Relaxed point defects in InCs7Zn12Se16 (P1)

Each is one defect in a periodic cell, named by the atoms that it adds and removes. Nearby atoms may have rearranged, and its site needn't be the most stable one. Unless it was free, the lattice is the bulk crystal's, which may come from another functional.

One Zn vacancy (Cs14In2Se32Zn23), relaxed in r2SCAN+rVV10:
71
Lattice="-8.8281 5.855 7.2558 -17.684 11.7131 -0.0308 -23.5276 0.0354 14.4974" pbc="T T T"
Se -13.188 7.295 2.186
Se -16.176 10.318 2.253
Zn -20.809 11.742 3.511
Zn -11.89 5.619 3.63
Zn -17.684 8.887 3.585
Zn -5.779 2.752 3.683
Zn -8.728 3.202 3.658
Zn -14.723 8.37 3.73
Se -19.206 10.334 4.907
Se -7.174 4.401 5.024
Se -16.459 7.359 5.042
Se -10.035 1.535 5.145
Se -21.881 13.265 5.055
Se -13.245 4.416 5.183
Cs -13.184 1.489 7.138
Cs -16.316 4.559 7.244
Cs -10.124 4.56 7.173
Cs -22.088 10.171 7.163
Cs -24.858 13.131 7.24
Cs -13.339 7.264 7.291
Cs -16.354 10.168 7.31
Se -27.805 13.263 9.344
Se -16.087 1.546 9.408
Se -13.122 4.314 9.385
Se -19.324 9.892 9.443
Se -19.222 4.963 9.454
Se -22.56 7.411 9.46
Se -25.198 10.184 9.485
Se -16.214 7.386 9.57
In -20.141 7.425 10.152
Zn -29.441 14.389 10.709
Zn -20.594 3.398 10.798
Zn -26.611 8.579 10.838
Zn -29.695 9.04 10.798
Zn -32.409 11.583 10.819
Zn -26.613 11.675 10.848
Zn -32.345 14.807 10.78
Zn -23.76 5.807 10.954
Zn -17.433 5.821 10.979
Zn -23.583 9.133 11.025
Zn -17.446 2.317 11.17
Se -30.995 13.238 12.14
Se -27.997 10.148 12.193
Se -19.416 1.722 12.258
Se -22.287 4.344 12.29
Se -30.806 7.314 12.26
Se -25.023 7.416 12.295
Se -33.951 15.911 12.274
Se -33.784 10.429 12.407
Cs -25.134 4.382 14.442
Cs -30.801 10.457 14.384
Cs -27.892 7.299 14.486
Cs -33.724 7.384 14.505
Cs -36.803 10.396 14.47
Cs -36.91 16.17 14.496
Cs -34.08 13.139 14.591
In -39.943 13.604 15.098
Se -39.861 16.146 16.512
Se -30.663 7.519 16.645
Se -33.76 10.148 16.701
Se -42.775 13.262 16.708
Se -37.057 13.256 16.653
Se -27.961 4.36 16.774
Zn -29.391 5.932 18.062
Zn -32.342 8.516 18.107
Zn -35.318 8.9 18.075
Zn -41.229 12.001 18.108
Zn -38.116 11.7 18.194
Zn -43.919 14.966 18.205
Se -33.975 7.276 19.394
Se -36.92 10.082 19.527
